Relaxed structures: Cu(001) on ZnWO4(010) (wolframite structure)

The metal film is strained to fit the substrate, and the learned potential PET-MAD placed it. DFT then relaxed the substrate's upper half and the film's two nearest planes, with the rest of the film rigid.

The substrate's slab alone (64 O, 16 W and 16 Zn atoms), relaxed in r2SCAN+rVV10:
96
Lattice="-4.9013 0 0 0.1522 -18.6275 0 0 0 28.3441" pbc="T T F"
O -1.964 -17.426 5.503
O -0.203 -15.161 5.5
O -2.002 -12.769 5.503
O -0.241 -10.504 5.5
O -2.04 -8.113 5.503
O -0.279 -5.847 5.5
O -2.078 -3.456 5.503
O -0.317 -1.19 5.5
Zn -3.515 -18.621 6.032
Zn -3.553 -13.964 6.032
Zn -3.591 -9.308 6.032
Zn -3.629 -4.651 6.032
W -1.085 -16.29 6.558
W -1.123 -11.633 6.558
W -1.161 -6.977 6.558
W -1.199 -2.32 6.558
O -4.478 -17.327 7.081
O -2.595 -15.263 7.081
O -4.516 -12.67 7.081
O -2.633 -10.606 7.081
O -4.554 -8.014 7.081
O -2.671 -5.949 7.081
O -4.592 -3.357 7.081
O -2.709 -1.292 7.081
O -2.007 -17.312 8.256
O -0.172 -15.284 8.253
O -2.045 -12.655 8.256
O -0.21 -10.627 8.253
O -2.083 -7.998 8.256
O -0.248 -5.97 8.253
O -2.121 -3.341 8.256
O -0.286 -1.313 8.253
W -3.54 -16.302 8.725
W -3.578 -11.645 8.725
W -3.616 -6.988 8.725
W -3.654 -2.331 8.725
Zn -1.11 -13.973 9.477
Zn -1.148 -9.316 9.477
Zn -1.187 -4.659 9.477
Zn -1.225 -0.002 9.477
O -4.284 -17.494 9.826
O -2.802 -15.104 9.826
O -4.322 -12.837 9.826
O -2.84 -10.447 9.826
O -4.36 -8.18 9.826
O -2.878 -5.79 9.826
O -4.398 -3.523 9.826
O -2.916 -1.134 9.826
O -1.833 -17.494 11.219
O -0.351 -15.104 11.219
O -1.871 -12.837 11.219
O -0.389 -10.447 11.219
O -1.909 -8.18 11.219
O -0.427 -5.79 11.219
O -1.947 -3.523 11.219
O -0.465 -1.134 11.219
Zn -3.561 -13.971 11.568
Zn -3.599 -9.314 11.568
Zn -3.637 -4.657 11.568
Zn -3.675 -0.001 11.568
W -1.092 -16.299 12.32
W -1.13 -11.642 12.32
W -1.168 -6.985 12.32
W -1.206 -2.328 12.32
O -4.46 -17.314 12.79
O -2.625 -15.286 12.789
O -4.498 -12.658 12.79
O -2.663 -10.629 12.789
O -4.536 -8.001 12.79
O -2.701 -5.973 12.789
O -4.574 -3.344 12.79
O -2.739 -1.316 12.789
O -2.035 -17.334 13.963
O -0.152 -15.27 13.963
O -2.073 -12.677 13.963
O -0.19 -10.613 13.963
O -2.111 -8.02 13.963
O -0.228 -5.957 13.963
O -2.149 -3.364 13.963
O -0.266 -1.3 13.963
W -3.545 -16.304 14.486
W -3.583 -11.647 14.486
W -3.621 -6.99 14.486
W -3.659 -2.333 14.486
Zn -1.113 -13.975 15.011
Zn -1.151 -9.318 15.011
Zn -1.19 -4.661 15.011
Zn -1.228 -0.004 15.011
O -4.425 -17.436 15.541
O -2.664 -15.17 15.54
O -4.463 -12.779 15.541
O -2.702 -10.513 15.54
O -4.501 -8.122 15.541
O -2.74 -5.856 15.54
O -4.539 -3.465 15.541
O -2.778 -1.2 15.54

The strained film alone (56 Cu atoms), relaxed in r2SCAN+rVV10:
56
Lattice="-4.9013 0 0 0.1522 -18.6275 0 0 0 28.3441" pbc="T T F"
Cu -2.608 -18.334 17.91
Cu -0.157 -18.334 17.91
Cu -2.63 -15.673 17.91
Cu -0.179 -15.673 17.91
Cu -2.652 -13.012 17.91
Cu -0.201 -13.012 17.91
Cu -2.673 -10.351 17.91
Cu -0.223 -10.351 17.91
Cu -2.695 -7.69 17.91
Cu -0.244 -7.69 17.91
Cu -2.717 -5.029 17.91
Cu -0.266 -5.029 17.91
Cu -2.739 -2.368 17.91
Cu -0.288 -2.368 17.91
Cu -3.846 -17.004 19.608
Cu -1.395 -17.004 19.608
Cu -3.867 -14.343 19.608
Cu -1.417 -14.343 19.608
Cu -3.889 -11.682 19.608
Cu -1.439 -11.682 19.608
Cu -3.911 -9.02 19.608
Cu -1.46 -9.02 19.608
Cu -3.933 -6.359 19.608
Cu -1.482 -6.359 19.608
Cu -3.954 -3.698 19.608
Cu -1.504 -3.698 19.608
Cu -3.976 -1.037 19.608
Cu -1.526 -1.037 19.608
Cu -2.611 -18.333 21.395
Cu -0.16 -18.333 21.395
Cu -2.633 -15.672 21.395
Cu -0.182 -15.672 21.395
Cu -2.654 -13.011 21.395
Cu -0.204 -13.011 21.395
Cu -2.676 -10.35 21.395
Cu -0.226 -10.35 21.395
Cu -2.698 -7.689 21.395
Cu -0.247 -7.689 21.395
Cu -2.72 -5.027 21.395
Cu -0.269 -5.027 21.395
Cu -2.741 -2.366 21.395
Cu -0.291 -2.366 21.395
Cu -3.847 -17.002 23.175
Cu -1.397 -17.002 23.175
Cu -3.869 -14.341 23.175
Cu -1.418 -14.341 23.175
Cu -3.891 -11.68 23.175
Cu -1.44 -11.68 23.175
Cu -3.912 -9.019 23.175
Cu -1.462 -9.019 23.175
Cu -3.934 -6.358 23.175
Cu -1.483 -6.358 23.175
Cu -3.956 -3.697 23.175
Cu -1.505 -3.697 23.175
Cu -3.978 -1.036 23.175
Cu -1.527 -1.036 23.175
